Relaxed structures: P42/nmc ZrO2(100) on I4/mmm Ba2HfS4(001)

4 cells of ZrO2(100) on 3 of Ba2HfS4(001), with [010] along [1-10]; the film is strained by +0.4% and −3.2% in the plane and +2.1% along its normal. The learned potential PET-MAD placed the film on the substrate, for up to three pairs of terminations. DFT then relaxed up to 6 Å on each side of the interface, with the rest of the substrate held and the rest of the film rigid, and the same atoms of each slab alone.

The interface (18 Ba, 9 Hf, 88 O, 36 S and 44 Zr atoms), relaxed in r2SCAN+rVV10:
195
Lattice="4.9221 4.9221 0 -9.8442 4.9221 0 0 0 56" pbc="T T F"
S -4.925 4.919 7.066
S -0.003 4.919 7.066
S 4.919 4.919 7.066
Ba -2.458 2.459 7.485
Ba -7.38 7.381 7.485
Ba -2.458 7.381 7.485
S -4.918 2.459 9.626
S 0.004 2.459 9.626
S -7.382 4.919 9.625
Hf -4.921 4.92 9.585
S -2.46 4.919 9.625
Hf 0.001 4.92 9.585
S 2.462 4.919 9.625
S -4.918 7.381 9.626
Hf -4.921 9.842 9.585
Ba -2.461 2.461 11.86
Ba 2.461 2.461 11.86
Ba -2.461 7.383 11.86
S 0 0 12.178
S -4.922 4.922 12.178
S 0 4.922 12.178
S -2.461 2.461 14.934
S 2.461 2.461 14.934
S -2.461 7.383 14.934
Ba 0 0 15.252
Ba -4.922 4.922 15.252
Ba 0 4.922 15.252
S -4.922 2.461 17.49
Hf -2.461 2.461 17.49
S 0 2.461 17.49
Hf 2.461 2.461 17.49
S -7.383 4.922 17.49
S -2.461 4.922 17.49
S 2.461 4.922 17.49
S -4.922 7.383 17.49
Hf -2.461 7.383 17.49
Ba 0 0 19.728
Ba -4.922 4.922 19.728
Ba 0 4.922 19.728
S -2.461 2.461 20.047
S 2.461 2.461 20.047
S -2.461 7.383 20.047
S 0 0 22.802
S -4.922 4.922 22.802
S 0 4.922 22.802
Ba -2.461 2.461 23.121
Ba 2.461 2.461 23.121
Ba -2.461 7.383 23.121
S -4.998 7.379 25.194
S -7.365 4.82 25.257
Hf 0.007 4.963 25.304
Hf -4.834 9.786 25.333
S 0.09 2.461 25.365
S -2.438 4.994 25.448
S 2.495 4.998 25.39
S -4.772 2.483 25.518
Hf -4.918 4.972 25.455
Ba -2.054 2.413 27.554
Ba 2.509 2.728 27.552
S -0.071 4.804 27.923
S -5.255 5.197 27.896
Ba -2.063 7.492 27.901
S -4.811 9.572 27.891
O -6.525 8.096 30.207
O -1.022 2.644 30.325
O -7.17 3.882 30.297
O -2.728 4.479 30.329
O -0.268 7.011 30.287
O -8.782 5.821 30.43
Zr -0.628 4.864 30.534
O 1.563 5.261 30.489
O -4.577 6.515 30.496
Zr -4.426 8.65 30.541
Zr -6.751 6.076 30.663
Zr -3.154 2.456 30.813
Zr 0.013 1.798 31.996
Zr 2.439 4.224 32.023
Zr -3.66 5.519 32.02
Zr -1.29 7.933 31.977
O 4.477 4.626 32.11
O 0.203 3.963 32.202
O -1.6 5.872 32.163
O -2.176 1.576 32.35
O 2.138 2.176 32.293
O -4.105 3.412 32.305
O -5.921 5.184 32.251
O -3.435 7.777 32.268
O -0.392 2.232 34.093
O -6.569 3.436 34.084
O 2.014 4.65 34.063
O -4.115 5.915 34.063
Zr -2.801 2.136 34.243
O -2.277 4.083 34.187
Zr -0.321 4.561 34.205
O -8.443 5.298 34.164
Zr -6.495 5.822 34.205
O 0.186 6.509 34.203
O -5.954 7.767 34.203
Zr -4 8.264 34.215
O -2.032 1.365 35.947
Zr 0.309 1.482 35.946
O -3.86 3.192 35.947
O 0.429 3.826 35.947
Zr 2.77 3.944 35.946
O -5.723 5.056 35.947
Zr -3.383 5.174 35.946
O -1.4 5.653 35.947
O -7.552 6.883 35.947
O -3.262 7.517 35.947
Zr -0.922 7.635 35.946
O -5.091 9.344 35.947
Zr -2.741 2.065 37.782
O -0.401 2.185 37.783
O -6.553 3.416 37.783
O -2.264 4.05 37.783
Zr -0.28 4.526 37.782
O 2.06 4.646 37.783
O -8.417 5.28 37.783
Zr -6.432 5.756 37.782
O -4.092 5.877 37.783
O 0.197 6.511 37.783
O -5.956 7.741 37.783
Zr -3.971 8.218 37.782
O -2.032 1.365 39.618
Zr 0.309 1.482 39.617
O -3.86 3.192 39.618
O 0.429 3.826 39.618
Zr 2.77 3.944 39.617
O -5.723 5.056 39.618
Zr -3.383 5.174 39.617
O -1.4 5.653 39.618
O -7.552 6.883 39.618
O -3.262 7.517 39.618
Zr -0.922 7.635 39.617
O -5.091 9.344 39.618
Zr -2.741 2.065 41.454
O -0.401 2.185 41.454
O -6.553 3.416 41.454
O -2.264 4.05 41.454
Zr -0.28 4.526 41.454
O 2.06 4.646 41.454
O -8.417 5.28 41.454
Zr -6.432 5.756 41.454
O -4.092 5.877 41.454
O 0.197 6.511 41.454
O -5.956 7.741 41.454
Zr -3.971 8.218 41.454
O -2.032 1.365 43.29
Zr 0.309 1.482 43.289
O -3.86 3.192 43.29
O 0.429 3.826 43.29
Zr 2.77 3.944 43.289
O -5.723 5.056 43.29
Zr -3.383 5.174 43.289
O -1.4 5.653 43.29
O -7.552 6.883 43.29
O -3.262 7.517 43.29
Zr -0.922 7.635 43.289
O -5.091 9.344 43.29
Zr -2.791 2.12 44.998
O -2.277 4.067 45.03
Zr -0.33 4.582 44.998
O -8.429 5.298 45.03
Zr -6.483 5.812 44.998
O 0.184 6.528 45.03
O -5.968 7.759 45.03
Zr -4.022 8.273 44.998
O -0.423 2.218 45.167
O -6.575 3.448 45.167
O 2.038 4.679 45.167
O -4.114 5.909 45.167
O -2.278 1.61 46.971
O 2.01 2.246 47.04
O -4.142 3.476 47.04
O 0.182 4.071 46.971
O 4.471 4.707 47.04
O -5.97 5.301 46.971
O -1.681 5.937 47.04
O -3.509 7.763 46.971
Zr -0.065 1.858 47.291
Zr 2.396 4.319 47.291
Zr -3.756 5.55 47.291
Zr -1.295 8.011 47.291
Zr -3.176 2.507 48.565
Zr -0.715 4.968 48.565
Zr -6.868 6.199 48.565
Zr -4.407 8.66 48.565
O -1.012 2.804 48.86
O -7.165 4.035 48.86
O -2.766 4.559 48.937
O 1.449 5.266 48.86
O -8.919 5.79 48.937
O -4.704 6.496 48.86
O -0.305 7.02 48.937
O -6.458 8.251 48.937

The strained slab of P42/nmc ZrO2(100) alone (88 O and 44 Zr atoms), relaxed in r2SCAN+rVV10:
132
Lattice="4.9221 4.9221 0 -9.8442 4.9221 0 0 0 32" pbc="T T F"
O -2.757 4.548 6.696
O -8.91 5.779 6.696
O -0.297 7.01 6.696
O -6.45 8.241 6.695
O -0.996 2.787 6.769
O -7.149 4.018 6.769
O 1.465 5.248 6.769
O -4.687 6.478 6.769
Zr -3.159 2.488 7.055
Zr -0.697 4.95 7.055
Zr -6.85 6.18 7.055
Zr -4.389 8.641 7.055
Zr -0.044 1.836 8.337
Zr 2.417 4.297 8.337
Zr -3.736 5.527 8.337
Zr -1.275 7.988 8.337
O -2.253 1.583 8.641
O 2.037 2.215 8.593
O -4.116 3.446 8.593
O 0.208 4.044 8.641
O 4.498 4.676 8.593
O -5.944 5.274 8.641
O -1.655 5.907 8.593
O -3.483 7.735 8.641
O -0.415 2.206 10.449
O -6.568 3.437 10.449
O 2.046 4.668 10.449
O -4.107 5.898 10.449
Zr -2.78 2.109 10.614
O -2.267 4.058 10.582
Zr -0.318 4.57 10.614
O -8.42 5.288 10.582
Zr -6.471 5.8 10.614
O 0.194 6.519 10.582
O -5.959 7.749 10.582
Zr -4.01 8.261 10.614
O -2.017 1.349 12.329
Zr 0.323 1.467 12.328
O -3.846 3.176 12.329
O 0.443 3.81 12.329
Zr 2.784 3.928 12.328
O -5.709 5.041 12.329
Zr -3.369 5.158 12.328
O -1.385 5.637 12.329
O -7.538 6.868 12.329
O -3.248 7.502 12.329
Zr -0.908 7.619 12.328
O -5.077 9.329 12.329
Zr -2.727 2.049 14.165
O -0.386 2.169 14.165
O -6.539 3.4 14.165
O -2.25 4.034 14.165
Zr -0.266 4.51 14.165
O 2.075 4.631 14.165
O -8.403 5.264 14.165
Zr -6.418 5.741 14.165
O -4.078 5.861 14.165
O 0.211 6.495 14.165
O -5.942 7.726 14.165
Zr -3.957 8.202 14.165
O -2.017 1.349 16.001
Zr 0.323 1.467 16
O -3.846 3.176 16.001
O 0.443 3.81 16.001
Zr 2.784 3.928 16
O -5.709 5.041 16.001
Zr -3.369 5.158 16
O -1.385 5.637 16.001
O -7.538 6.868 16.001
O -3.248 7.502 16.001
Zr -0.908 7.619 16
O -5.077 9.329 16.001
Zr -2.727 2.049 17.836
O -0.386 2.169 17.837
O -6.539 3.4 17.837
O -2.25 4.034 17.837
Zr -0.266 4.51 17.836
O 2.075 4.631 17.837
O -8.403 5.264 17.837
Zr -6.418 5.741 17.836
O -4.078 5.861 17.837
O 0.211 6.495 17.837
O -5.942 7.726 17.837
Zr -3.957 8.202 17.836
O -2.017 1.349 19.672
Zr 0.323 1.467 19.671
O -3.846 3.176 19.673
O 0.443 3.81 19.672
Zr 2.784 3.928 19.671
O -5.709 5.041 19.672
Zr -3.369 5.158 19.671
O -1.385 5.637 19.673
O -7.538 6.868 19.673
O -3.248 7.502 19.672
Zr -0.908 7.619 19.671
O -5.077 9.329 19.673
Zr -2.777 2.105 21.38
O -2.262 4.052 21.413
Zr -0.316 4.566 21.38
O -8.415 5.282 21.413
Zr -6.469 5.796 21.38
O 0.198 6.513 21.413
O -5.954 7.743 21.413
Zr -4.008 8.258 21.38
O -0.409 2.202 21.55
O -6.561 3.433 21.55
O 2.052 4.663 21.55
O -4.1 5.894 21.55
O -2.264 1.594 23.354
O 2.024 2.23 23.422
O -4.128 3.461 23.422
O 0.197 4.055 23.354
O 4.485 4.691 23.422
O -5.956 5.286 23.354
O -1.667 5.922 23.422
O -3.495 7.747 23.354
Zr -0.051 1.842 23.674
Zr 2.41 4.303 23.674
Zr -3.742 5.534 23.674
Zr -1.281 7.995 23.674
Zr -3.162 2.492 24.948
Zr -0.701 4.953 24.948
Zr -6.854 6.183 24.948
Zr -4.393 8.644 24.948
O -0.998 2.789 25.242
O -7.151 4.019 25.242
O 1.463 5.25 25.242
O -4.69 6.481 25.242
O -2.752 4.544 25.32
O -8.905 5.774 25.32
O -0.291 7.005 25.32
O -6.444 8.235 25.32
